Relaxed surfaces of Ga4Si3Ni7 (R3)

Miller indices refer to the conventional cell with roughly a = 10.6 Å, c = 4.9 Å. A slab's termination, or an adsorbate's site, needn't be the most stable one. Unless it was free, the lattice is the bulk crystal's, which may come from another functional.

A (3-2-12) slab (20 Ga, 35 Ni and 15 Si atoms), relaxed in r2SCAN with the first 14 atoms held:
70
Lattice="6.9653 0 0 2.3116 11.4958 0 0 0 22.3312" pbc="T T F"
Ni 2.416 9.074 11.006
Ga 2.337 1.611 11.099
Ni 7.008 2.608 11.052
Ga 4.6 3.263 11.128
Si 6.953 5.002 11.118
Ga 2.303 6.595 11.093
Ni 6.816 7.473 11.13
Si 7.026 9.824 11.117
Ni 4.741 10.542 11.129
Ni 4.629 0.659 11.156
Ni 2.175 4.099 11.221
Si 4.593 8.178 11.183
Ga 0.091 0.064 11.287
Ni 4.751 5.828 11.325
Ga 2.305 1.62 6.932
Ga 6.956 4.926 6.88
Ga 2.312 11.478 6.862
Ga 7.016 9.893 6.974
Ni 6.974 7.39 7.134
Si 4.717 8.217 7.115
Ni 4.714 0.945 7.237
Si 4.672 3.348 7.151
Ni 4.541 5.822 7.16
Si 2.273 6.543 7.191
Ni 2.432 8.952 7.21
Ni 4.597 10.561 7.212
Ni 6.908 2.474 7.285
Ni 2.404 4.139 7.265
Ga 3.48 0 9.06
Ni 3.543 2.497 9.087
Si 1.23 3.242 9.053
Ga 5.822 6.519 9.082
Ni 3.526 7.519 9.11
Ga 8.07 8.215 9.094
Si 3.459 9.928 9.08
Ni 1.053 0.866 9.168
Si 5.792 1.618 9.16
Ni 5.913 3.998 9.184
Ga 3.551 4.975 9.227
Ni 1.149 5.578 9.185
Ni 5.666 9.01 9.254
Ni 8.215 10.751 9.307
Ni 5.896 4.158 13.004
Ni 5.851 9.158 13.011
Ga 5.782 1.69 13.145
Ni 3.369 2.503 13.091
Ni 1.238 5.642 13.106
Ni 3.462 7.267 13.111
Ga 8.148 8.19 13.123
Ni 7.974 10.68 13.146
Si 3.458 0.055 13.182
Si 1.133 3.273 13.212
Si 3.533 4.886 13.15
Ga 3.46 9.827 13.166
Ni 1.274 0.906 13.261
Ga 5.873 6.635 13.323
Ni 2.326 4.165 14.992
Ni 4.679 10.704 15.045
Si 0.022 0.009 15.091
Ni 4.677 0.687 15.072
Ni 7.027 2.428 15.066
Ni 4.504 5.739 15.067
Ni 2.236 9.113 15.107
Si 6.909 9.817 15.149
Si 2.308 6.59 15.156
Ni 7.089 7.451 15.2
Ga 4.673 3.263 15.329
Ga 6.925 4.92 15.382
Ga 4.625 8.228 15.366
Ga 2.404 1.686 15.475

A (3-2-12) slab with H added as an adsorbate (20 Ga, 1 H, 35 Ni and 15 Si atoms), relaxed in r2SCAN with the first 42 atoms held:
71
Lattice="6.9653 0 0 2.3116 11.4958 0 0 0 22.3312" pbc="T T F"
Ga 2.404 1.686 5.606
Ga 6.925 4.92 5.699
Ga 4.625 8.228 5.716
Ga 4.673 3.263 5.752
Si 2.308 6.59 5.925
Ni 7.089 7.451 5.881
Si 6.909 9.817 5.932
Si 0.022 0.009 5.99
Ni 4.677 0.687 6.01
Ni 7.027 2.428 6.016
Ni 4.504 5.739 6.015
Ni 2.236 9.113 5.974
Ni 4.679 10.704 6.037
Ni 2.326 4.165 6.09
Ni 1.274 0.906 7.82
Ga 5.873 6.635 7.758
Si 3.458 0.055 7.899
Ga 5.782 1.69 7.936
Si 1.133 3.273 7.869
Si 3.533 4.886 7.931
Ga 3.46 9.827 7.916
Ni 7.974 10.68 7.935
Ni 3.369 2.503 7.99
Ni 1.238 5.642 7.975
Ni 3.462 7.267 7.97
Ga 8.148 8.19 7.958
Ni 5.896 4.158 8.077
Ni 5.851 9.158 8.07
Ga 0.091 0.064 9.795
Ni 4.751 5.828 9.756
Ni 4.629 0.659 9.925
Ni 2.175 4.099 9.86
Si 4.593 8.178 9.898
Ga 2.337 1.611 9.982
Ni 7.008 2.608 10.03
Ga 4.6 3.263 9.953
Si 6.953 5.002 9.963
Ga 2.303 6.595 9.988
Ni 6.816 7.473 9.951
Si 7.026 9.824 9.965
Ni 4.741 10.542 9.953
Ni 2.416 9.074 10.075
Ga 3.543 4.976 11.846
Ni 5.677 9.019 11.831
Ni 8.228 10.757 11.791
Ni 1.052 0.861 11.948
Si 5.797 1.614 11.879
Ni 5.917 3.979 11.903
Ni 1.139 5.565 11.9
Ga 3.501 0.009 12.031
Ni 3.554 2.488 12.016
Si 1.226 3.23 12.038
Ga 5.815 6.512 11.992
Ni 3.528 7.521 11.977
Ga 8.07 8.209 11.978
Si 3.479 9.912 11.976
Ni 6.865 2.467 13.829
Ni 2.379 4.144 13.822
Ni 4.76 1.009 13.882
Si 4.637 3.435 13.888
Ni 4.527 5.85 13.925
Si 2.257 6.534 13.885
Ni 6.969 7.372 13.937
Ni 2.43 8.929 13.867
Ni 4.618 10.56 13.862
Si 4.726 8.225 13.964
Ga 7.012 9.872 14.098
Ga 2.36 11.374 14.144
Ga 2.316 1.623 14.159
Ga 6.94 4.924 14.225
H 6.042 1.372 14.876

A (3-2-12) slab with H added as an adsorbate (20 Ga, 1 H, 35 Ni and 15 Si atoms), relaxed in r2SCAN with the first 42 atoms held:
71
Lattice="6.9653 0 0 2.3116 11.4958 0 0 0 22.3312" pbc="T T F"
Ga 6.956 4.926 5.63
Ga 2.312 11.478 5.612
Ga 2.305 1.62 5.682
Ga 7.016 9.893 5.724
Si 4.672 3.348 5.901
Ni 4.541 5.822 5.91
Si 2.273 6.543 5.941
Ni 6.974 7.39 5.884
Si 4.717 8.217 5.865
Ni 4.714 0.945 5.987
Ni 6.908 2.474 6.035
Ni 2.404 4.139 6.015
Ni 2.432 8.952 5.96
Ni 4.597 10.561 5.962
Ga 3.48 0 7.81
Ni 3.543 2.497 7.837
Si 1.23 3.242 7.803
Ga 5.822 6.519 7.832
Ga 8.07 8.215 7.844
Si 3.459 9.928 7.83
Ni 1.053 0.866 7.918
Si 5.792 1.618 7.91
Ni 5.913 3.998 7.934
Ni 1.149 5.578 7.935
Ni 3.526 7.519 7.86
Ga 3.551 4.975 7.977
Ni 5.666 9.01 8.004
Ni 8.215 10.751 8.057
Ga 2.337 1.611 9.849
Ni 7.008 2.608 9.802
Ga 2.303 6.595 9.843
Ni 2.416 9.074 9.756
Ni 4.629 0.659 9.906
Ga 4.6 3.263 9.878
Si 6.953 5.002 9.868
Ni 6.816 7.473 9.88
Si 4.593 8.178 9.933
Si 7.026 9.824 9.867
Ni 4.741 10.542 9.879
Ga 0.091 0.064 10.037
Ni 2.175 4.099 9.971
Ni 4.751 5.828 10.075
Ni 5.902 4.164 11.786
Ni 5.872 9.168 11.763
Si 3.479 0.052 11.926
Ga 5.792 1.696 11.915
Ni 3.367 2.507 11.853
Si 1.129 3.253 11.898
Si 3.515 4.868 11.902
Ni 1.22 5.624 11.885
Ni 3.441 7.225 11.875
Ga 8.154 8.189 11.867
Ga 3.471 9.809 11.906
Ni 7.998 10.689 11.902
Ni 1.279 0.898 12.035
Ga 5.849 6.661 12.059
Ni 4.728 0.663 13.845
Ni 7.116 2.459 13.849
Ni 2.265 4.096 13.764
Ni 4.471 5.709 13.822
Ni 4.695 10.663 13.786
Si 2.3 6.582 13.915
Ni 7.095 7.459 13.947
Ni 2.258 9.099 13.856
Si 6.931 9.806 13.895
Si 2.364 11.493 13.857
Ga 4.672 3.24 14.086
Ga 6.843 5.01 14.083
Ga 4.626 8.207 14.122
Ga 2.484 1.596 14.171
H 0.999 3.548 14.798

A (3-2-12) slab with H added as an adsorbate (20 Ga, 1 H, 35 Ni and 15 Si atoms), relaxed in r2SCAN with the first 42 atoms held:
71
Lattice="6.9653 0 0 2.3116 11.4958 0 0 0 22.3312" pbc="T T F"
Ga 6.956 4.926 5.63
Ga 2.312 11.478 5.612
Ga 2.305 1.62 5.682
Ga 7.016 9.893 5.724
Si 4.672 3.348 5.901
Ni 4.541 5.822 5.91
Si 2.273 6.543 5.941
Ni 6.974 7.39 5.884
Si 4.717 8.217 5.865
Ni 4.714 0.945 5.987
Ni 6.908 2.474 6.035
Ni 2.404 4.139 6.015
Ni 2.432 8.952 5.96
Ni 4.597 10.561 5.962
Ga 3.48 0 7.81
Ni 3.543 2.497 7.837
Si 1.23 3.242 7.803
Ga 5.822 6.519 7.832
Ga 8.07 8.215 7.844
Si 3.459 9.928 7.83
Ni 1.053 0.866 7.918
Si 5.792 1.618 7.91
Ni 5.913 3.998 7.934
Ni 1.149 5.578 7.935
Ni 3.526 7.519 7.86
Ga 3.551 4.975 7.977
Ni 5.666 9.01 8.004
Ni 8.215 10.751 8.057
Ga 2.337 1.611 9.849
Ni 7.008 2.608 9.802
Ga 2.303 6.595 9.843
Ni 2.416 9.074 9.756
Ni 4.629 0.659 9.906
Ga 4.6 3.263 9.878
Si 6.953 5.002 9.868
Ni 6.816 7.473 9.88
Si 4.593 8.178 9.933
Si 7.026 9.824 9.867
Ni 4.741 10.542 9.879
Ga 0.091 0.064 10.037
Ni 2.175 4.099 9.971
Ni 4.751 5.828 10.075
Ni 3.366 2.485 11.846
Ni 5.891 4.157 11.767
Ni 5.839 9.142 11.79
Si 3.44 0.035 11.934
Ga 5.77 1.691 11.885
Si 1.135 3.272 11.942
Si 3.531 4.877 11.887
Ni 1.263 5.654 11.857
Ni 3.505 7.279 11.883
Ga 8.181 8.205 11.893
Ga 3.449 9.832 11.884
Ni 7.954 10.672 11.911
Ni 1.274 0.896 12.03
Ga 5.921 6.608 12.058
Ni 2.321 4.148 13.732
Si 6.917 0.1 13.807
Ni 4.615 0.697 13.818
Ni 7.026 2.465 13.803
Ni 4.513 5.711 13.805
Ni 4.606 10.655 13.836
Si 2.323 6.554 13.903
Ni 2.276 9.253 13.925
Si 6.916 9.833 13.918
Ni 7.148 7.469 13.961
Ga 4.734 8.13 14.049
Ga 4.66 3.254 14.074
Ga 6.936 4.931 14.144
Ga 2.371 1.68 14.248
H 3.704 9.519 14.799

A (3-2-12) slab with H added as an adsorbate (20 Ga, 1 H, 35 Ni and 15 Si atoms), relaxed in r2SCAN with the first 42 atoms held:
71
Lattice="6.9653 0 0 2.3116 11.4958 0 0 0 22.3312" pbc="T T F"
Ga 6.956 4.926 5.63
Ga 2.312 11.478 5.612
Ga 2.305 1.62 5.682
Ga 7.016 9.893 5.724
Si 4.672 3.348 5.901
Ni 4.541 5.822 5.91
Si 2.273 6.543 5.941
Ni 6.974 7.39 5.884
Si 4.717 8.217 5.865
Ni 4.714 0.945 5.987
Ni 6.908 2.474 6.035
Ni 2.404 4.139 6.015
Ni 2.432 8.952 5.96
Ni 4.597 10.561 5.962
Ga 3.48 0 7.81
Ni 3.543 2.497 7.837
Si 1.23 3.242 7.803
Ga 5.822 6.519 7.832
Ga 8.07 8.215 7.844
Si 3.459 9.928 7.83
Ni 1.053 0.866 7.918
Si 5.792 1.618 7.91
Ni 5.913 3.998 7.934
Ni 1.149 5.578 7.935
Ni 3.526 7.519 7.86
Ga 3.551 4.975 7.977
Ni 5.666 9.01 8.004
Ni 8.215 10.751 8.057
Ga 2.337 1.611 9.849
Ni 7.008 2.608 9.802
Ga 2.303 6.595 9.843
Ni 2.416 9.074 9.756
Ni 4.629 0.659 9.906
Ga 4.6 3.263 9.878
Si 6.953 5.002 9.868
Ni 6.816 7.473 9.88
Si 4.593 8.178 9.933
Si 7.026 9.824 9.867
Ni 4.741 10.542 9.879
Ga 0.091 0.064 10.037
Ni 2.175 4.099 9.971
Ni 4.751 5.828 10.075
Ni 5.886 4.165 11.796
Ni 1.241 5.646 11.84
Ni 5.848 9.168 11.76
Si 3.41 0.054 11.898
Ga 5.767 1.696 11.884
Ni 3.37 2.506 11.866
Si 3.52 4.901 11.872
Ni 3.468 7.267 11.868
Ga 8.148 8.192 11.872
Ga 3.454 9.837 11.905
Ni 7.964 10.677 11.885
Si 1.121 3.289 11.985
Ni 1.228 0.964 12.064
Ga 5.882 6.661 12.059
Ni 2.332 4.195 13.744
Ni 4.607 0.661 13.765
Ni 4.521 5.751 13.788
Ni 4.657 10.712 13.789
Si 2.307 11.466 13.823
Ni 6.936 2.403 13.9
Si 2.313 6.608 13.908
Ni 2.245 9.1 13.857
Si 6.911 9.829 13.905
Ni 7.082 7.487 13.964
Ga 4.627 3.31 14.061
Ga 6.951 4.983 14.082
Ga 4.629 8.239 14.119
Ga 2.368 1.694 14.247
H 6.066 2.679 15.14

A (3-2-12) slab with S added as an adsorbate (20 Ga, 35 Ni, 1 S and 15 Si atoms), relaxed in r2SCAN with the first 42 atoms held:
71
Lattice="6.9653 0 0 2.3116 11.4958 0 0 0 22.3312" pbc="T T F"
Ga 2.404 1.686 5.606
Ga 6.925 4.92 5.699
Ga 4.625 8.228 5.716
Ga 4.673 3.263 5.752
Si 2.308 6.59 5.925
Ni 7.089 7.451 5.881
Si 6.909 9.817 5.932
Si 0.022 0.009 5.99
Ni 4.677 0.687 6.01
Ni 7.027 2.428 6.016
Ni 4.504 5.739 6.015
Ni 2.236 9.113 5.974
Ni 4.679 10.704 6.037
Ni 2.326 4.165 6.09
Ni 1.274 0.906 7.82
Ga 5.873 6.635 7.758
Si 3.458 0.055 7.899
Ga 5.782 1.69 7.936
Si 1.133 3.273 7.869
Si 3.533 4.886 7.931
Ga 3.46 9.827 7.916
Ni 7.974 10.68 7.935
Ni 3.369 2.503 7.99
Ni 1.238 5.642 7.975
Ni 3.462 7.267 7.97
Ga 8.148 8.19 7.958
Ni 5.896 4.158 8.077
Ni 5.851 9.158 8.07
Ga 0.091 0.064 9.795
Ni 4.751 5.828 9.756
Ni 4.629 0.659 9.925
Ni 2.175 4.099 9.86
Si 4.593 8.178 9.898
Ga 2.337 1.611 9.982
Ni 7.008 2.608 10.03
Ga 4.6 3.263 9.953
Si 6.953 5.002 9.963
Ga 2.303 6.595 9.988
Ni 6.816 7.473 9.951
Si 7.026 9.824 9.965
Ni 4.741 10.542 9.953
Ni 2.416 9.074 10.075
Ni 5.672 9.002 11.803
Ni 8.212 10.739 11.787
Ni 1.064 0.85 11.909
Si 5.818 1.578 11.879
Ga 3.573 4.976 11.884
Ni 1.158 5.539 11.883
Si 1.272 3.223 11.997
Ni 5.902 3.959 11.959
Ga 5.815 6.49 12.021
Ni 3.546 7.513 11.996
Ga 8.065 8.224 11.968
Si 3.469 9.928 11.992
Ga 5.791 11.491 11.98
Ni 3.62 2.529 12.083
Ni 4.746 0.83 13.81
Ni 6.965 2.424 13.766
Ni 2.328 4.186 13.833
Si 2.172 6.601 13.811
Ni 6.965 7.411 13.943
Ni 2.452 8.964 13.867
Ni 4.603 10.603 13.853
Si 4.801 3.11 14.006
Ni 4.418 6.08 14.026
Si 4.774 8.332 13.979
Ga 2.336 1.588 14.111
Ga 7.027 9.87 14.134
Ga 6.952 4.942 14.164
Ga 2.334 11.462 14.253
S 3.902 4.416 15.456

A (14-50) slab (20 Ga, 35 Ni and 15 Si atoms), relaxed in r2SCAN with the first 14 atoms held:
70
Lattice="4.9144 0 0 1.6381 16.2626 0 0 0 22.3474" pbc="T T F"
Ni 0.825 8.14 11.014
Ga 4.888 3.498 11.149
Ni 2.419 10.353 11.059
Si 3.289 15.14 11.119
Ni 1.059 1.162 11.184
Ga 3.469 1.162 11.184
Ga 1.611 5.772 11.19
Ni 4.057 5.966 11.158
Ga 4.888 10.478 11.212
Si 1.651 12.702 11.182
Ni 2.419 3.428 11.333
Si 3.289 8.168 11.25
Ni 4.101 12.92 11.276
Ni 5.74 14.95 11.261
Ga 4.907 10.451 6.908
Ga 3.257 15.121 6.92
Ga 1.677 5.803 6.954
Ga 3.285 8.133 6.954
Si 3.273 1.14 7.141
Si 4.912 3.497 7.136
Si 1.677 12.834 7.218
Ni 4.126 12.794 7.169
Ni 5.72 15.147 7.171
Ni 0.827 1.271 7.269
Ni 2.448 3.383 7.264
Ni 4.139 5.764 7.277
Ni 2.433 10.509 7.255
Ni 0.823 8.124 7.352
Ni 4.079 2.334 9.062
Ni 0.725 4.575 9.138
Si 4.931 6.917 9.12
Si 1.643 9.338 9.084
Ga 3.445 11.6 9.147
Ga 4.892 13.983 9.115
Ni 2.47 0.156 9.212
Si 1.626 2.354 9.191
Ga 3.182 4.672 9.198
Ni 5.914 11.634 9.215
Ga 1.664 16.225 9.157
Ni 2.488 7.106 9.275
Ni 4.092 9.165 9.276
Ni 2.433 13.861 9.367
Ni 2.439 13.94 13.037
Ni 2.65 6.961 13.119
Ni 5.649 11.769 13.113
Ni 4.073 16.175 13.054
Ga 4.907 0.043 13.238
Si 1.672 2.271 13.225
Ni 4.104 2.469 13.228
Ni 0.845 4.528 13.221
Si 3.299 4.694 13.194
Ga 5.087 6.958 13.231
Ga 1.603 9.309 13.192
Ga 3.191 11.581 13.214
Ni 4.053 9.239 13.255
Si 4.878 13.962 13.277
Ni 2.473 3.516 15.032
Ni 0.821 1.321 15.108
Ni 4.081 5.768 15.085
Ni 4.141 12.739 15.097
Ni 5.684 15.058 15.088
Si 4.924 3.53 15.228
Si 3.214 8.054 15.19
Ni 5.648 8.254 15.218
Ni 2.555 10.332 15.211
Si 4.993 10.524 15.169
Ga 3.268 1.15 15.416
Ga 1.684 12.749 15.444
Ga 3.236 15.117 15.388
Ga 1.629 5.859 15.467

A (14-50) slab with H added as an adsorbate (40 Ga, 1 H, 70 Ni and 30 Si atoms), relaxed in r2SCAN with the first 84 atoms held:
141
Lattice="9.8289 0 0 1.6381 16.2626 0 0 0 22.3474" pbc="T T F"
Ga 1.677 5.803 5.704
Ga 6.591 5.803 5.704
Ga 3.285 8.133 5.704
Ga 8.199 8.133 5.704
Ga 4.907 10.451 5.658
Ga 9.822 10.451 5.658
Ga 3.257 15.121 5.67
Ga 8.172 15.121 5.67
Si 3.273 1.14 5.891
Si 8.187 1.14 5.891
Si 4.912 3.497 5.886
Si 9.826 3.497 5.886
Ni 4.126 12.794 5.919
Ni 9.04 12.794 5.919
Ni 5.72 15.147 5.921
Ni 10.635 15.147 5.921
Ni 0.827 1.271 6.019
Ni 5.742 1.271 6.019
Ni 2.448 3.383 6.014
Ni 7.362 3.383 6.014
Ni 4.139 5.764 6.027
Ni 9.054 5.764 6.027
Ni 2.433 10.509 6.005
Ni 7.348 10.509 6.005
Si 1.677 12.834 5.968
Si 6.592 12.834 5.968
Ni 0.823 8.124 6.102
Ni 5.738 8.124 6.102
Ni 4.079 2.334 7.812
Ni 8.994 2.334 7.812
Si 1.643 9.338 7.834
Si 6.557 9.338 7.834
Si 1.626 2.354 7.941
Si 6.541 2.354 7.941
Ni 0.725 4.575 7.888
Ni 5.639 4.575 7.888
Ga 3.182 4.672 7.948
Ga 8.096 4.672 7.948
Si 4.931 6.917 7.87
Si 9.846 6.917 7.87
Ga 3.445 11.6 7.897
Ga 8.359 11.6 7.897
Ga 4.892 13.983 7.865
Ga 9.806 13.983 7.865
Ga 1.664 16.225 7.907
Ga 6.579 16.225 7.907
Ni 2.47 0.156 7.962
Ni 7.385 0.156 7.962
Ni 2.488 7.106 8.025
Ni 7.403 7.106 8.025
Ni 4.092 9.165 8.026
Ni 9.007 9.165 8.026
Ni 5.914 11.634 7.965
Ni 10.828 11.634 7.965
Ni 2.433 13.861 8.117
Ni 7.347 13.861 8.117
Ni 0.825 8.14 9.764
Ni 5.74 8.14 9.764
Ni 2.419 10.353 9.809
Ni 7.334 10.353 9.809
Ni 1.059 1.162 9.934
Ga 3.469 1.162 9.934
Ni 5.973 1.162 9.934
Ga 8.384 1.162 9.934
Ga 4.888 3.498 9.899
Ga 9.802 3.498 9.899
Ga 1.611 5.772 9.94
Ga 6.526 5.772 9.94
Ni 4.057 5.966 9.908
Ni 8.972 5.966 9.908
Si 1.651 12.702 9.932
Si 6.565 12.702 9.932
Si 3.289 15.14 9.869
Si 8.204 15.14 9.869
Si 3.289 8.168 10
Si 8.204 8.168 10
Ga 4.888 10.478 9.962
Ga 9.802 10.478 9.962
Ni 4.101 12.92 10.026
Ni 9.016 12.92 10.026
Ni 5.74 14.95 10.011
Ni 10.654 14.95 10.011
Ni 2.419 3.428 10.083
Ni 7.334 3.428 10.083
Ni 2.449 13.945 11.793
Ni 7.336 13.924 11.804
Ni 4.074 16.165 11.813
Ni 8.973 16.164 11.805
Si 3.295 4.693 11.941
Si 8.207 4.697 11.942
Ni 2.65 6.967 11.868
Ni 7.564 6.965 11.865
Ga 1.607 9.316 11.941
Ga 6.519 9.309 11.939
Ga 8.125 11.565 11.942
Ni 5.651 11.78 11.882
Ni 10.575 11.782 11.867
Ga 4.896 0.028 12.019
Ga 9.805 0.057 11.976
Si 1.67 2.272 11.97
Si 6.578 2.266 11.971
Ni 4.097 2.46 11.979
Ni 9.009 2.477 11.979
Ni 0.841 4.528 11.97
Ni 5.748 4.523 11.969
Ga 5.088 6.958 11.977
Ga 10.003 6.956 11.976
Ni 4.057 9.246 12.007
Ni 8.97 9.232 12.015
Ga 3.201 11.592 11.985
Si 4.876 13.964 11.987
Si 9.791 13.964 12.016
Ni 2.47 3.519 13.782
Ni 7.379 3.522 13.781
Ni 4.079 5.769 13.832
Ni 8.994 5.772 13.833
Ni 9.085 12.733 13.847
Ni 10.565 15.062 13.836
Ni 0.807 1.348 13.86
Ni 5.729 1.334 13.867
Si 3.213 8.05 13.94
Si 8.128 8.037 13.941
Si 4.995 10.516 13.919
Si 9.929 10.521 13.913
Ni 4.186 12.787 13.897
Ni 5.616 14.996 13.891
Si 4.918 3.534 13.98
Si 9.83 3.545 13.979
Ni 10.57 8.247 13.967
Ni 5.648 8.25 13.969
Ni 2.564 10.327 13.973
Ni 7.493 10.306 13.966
Ga 6.681 12.675 14.132
Ga 8.13 15.115 14.135
Ga 3.156 15.183 14.066
Ga 3.262 1.153 14.177
Ga 8.169 1.157 14.162
Ga 1.628 5.859 14.217
Ga 6.539 5.858 14.215
Ga 1.699 12.756 14.21
H 5.107 13.766 14.9

A (14-50) slab with H added as an adsorbate (40 Ga, 1 H, 70 Ni and 30 Si atoms), relaxed in r2SCAN with the first 84 atoms held:
141
Lattice="9.8289 0 0 1.6381 16.2626 0 0 0 22.3474" pbc="T T F"
Ga 1.629 5.859 5.631
Ga 6.544 5.859 5.631
Ga 3.268 1.15 5.681
Ga 8.183 1.15 5.681
Ga 1.684 12.749 5.653
Ga 6.598 12.749 5.653
Ga 3.236 15.117 5.709
Ga 8.15 15.117 5.709
Si 4.924 3.53 5.869
Si 9.839 3.53 5.869
Si 3.214 8.054 5.908
Si 8.128 8.054 5.908
Ni 5.648 8.254 5.879
Ni 10.563 8.254 5.879
Ni 2.555 10.332 5.886
Ni 7.47 10.332 5.886
Si 4.993 10.524 5.928
Si 9.907 10.524 5.928
Ni 0.821 1.321 5.99
Ni 5.736 1.321 5.99
Ni 4.081 5.768 6.012
Ni 8.996 5.768 6.012
Ni 4.141 12.739 6.001
Ni 9.055 12.739 6.001
Ni 5.684 15.058 6.009
Ni 10.598 15.058 6.009
Ni 2.473 3.516 6.066
Ni 7.388 3.516 6.066
Ni 4.053 9.239 7.842
Ni 8.967 9.239 7.842
Si 4.878 13.962 7.821
Si 9.792 13.962 7.821
Ga 4.907 0.043 7.859
Ga 9.822 0.043 7.859
Si 1.672 2.271 7.873
Si 6.587 2.271 7.873
Ni 4.104 2.469 7.87
Ni 9.018 2.469 7.87
Ni 0.845 4.528 7.876
Ni 5.759 4.528 7.876
Si 3.299 4.694 7.903
Si 8.213 4.694 7.903
Ga 5.087 6.958 7.867
Ga 10.002 6.958 7.867
Ga 1.603 9.309 7.906
Ga 6.517 9.309 7.906
Ga 3.191 11.581 7.884
Ga 8.106 11.581 7.884
Ni 2.65 6.961 7.978
Ni 7.564 6.961 7.978
Ni 5.649 11.769 7.985
Ni 10.563 11.769 7.985
Ni 4.073 16.175 8.044
Ni 8.987 16.175 8.044
Ni 2.439 13.94 8.06
Ni 7.353 13.94 8.06
Ni 2.419 3.428 9.764
Ni 7.334 3.428 9.764
Si 3.289 8.168 9.847
Si 8.204 8.168 9.847
Ni 4.101 12.92 9.821
Ni 9.016 12.92 9.821
Ni 5.74 14.95 9.837
Ni 10.654 14.95 9.837
Ni 1.059 1.162 9.914
Ga 3.469 1.162 9.914
Ni 5.973 1.162 9.914
Ga 8.384 1.162 9.914
Ga 4.888 3.498 9.948
Ga 9.802 3.498 9.948
Ga 1.611 5.772 9.908
Ga 6.526 5.772 9.908
Ni 4.057 5.966 9.939
Ni 8.972 5.966 9.939
Ga 4.888 10.478 9.885
Ga 9.802 10.478 9.885
Si 1.651 12.702 9.916
Si 6.565 12.702 9.916
Ni 2.419 10.353 10.038
Ni 7.334 10.353 10.038
Si 3.289 15.14 9.978
Si 8.204 15.14 9.978
Ni 0.825 8.14 10.083
Ni 5.74 8.14 10.083
Ni 2.451 13.883 11.748
Ni 7.348 13.864 11.715
Ni 2.487 7.118 11.821
Ni 7.396 7.108 11.823
Ni 4.09 9.179 11.824
Ni 9.003 9.162 11.823
Ni 2.44 0.131 11.912
Ni 7.355 0.145 11.906
Si 1.62 2.357 11.897
Si 6.527 2.351 11.906
Ga 3.175 4.677 11.898
Ga 8.088 4.676 11.896
Ni 5.918 11.634 11.877
Ga 8.372 11.598 11.946
Ni 10.849 11.65 11.885
Ga 11.453 16.246 11.911
Ni 4.061 2.326 12.037
Ni 8.977 2.34 12.043
Ni 0.716 4.58 11.958
Ni 5.631 4.581 11.958
Si 4.926 6.927 11.977
Si 9.843 6.919 11.975
Si 6.553 9.338 12.006
Si 1.644 9.35 12.017
Ga 3.457 11.62 11.98
Ga 4.906 13.977 11.966
Ga 9.804 13.977 11.974
Ga 6.55 16.212 11.974
Ni 0.821 8.126 13.743
Ni 5.733 8.136 13.748
Ni 0.802 1.293 13.82
Ni 5.719 1.279 13.838
Ni 2.435 3.391 13.83
Ni 7.342 3.398 13.832
Ni 4.131 5.775 13.819
Ni 9.043 5.77 13.818
Ni 7.358 10.488 13.835
Si 6.65 12.797 13.837
Ni 2.44 10.521 13.854
Si 1.676 12.84 13.884
Ni 9.059 12.793 13.937
Ni 10.568 15.169 13.919
Si 3.258 1.148 13.965
Si 8.155 1.157 13.961
Si 4.897 3.508 13.957
Si 9.812 3.513 13.961
Ni 4.187 12.859 14.01
Ni 5.649 15.094 14.015
Ga 1.669 5.81 14.141
Ga 6.581 5.813 14.143
Ga 3.282 8.145 14.143
Ga 8.198 8.128 14.147
Ga 3.141 15.187 14.084
Ga 9.827 10.448 14.192
Ga 4.916 10.47 14.21
Ga 8.125 15.109 14.198
H 4.532 14.232 14.949
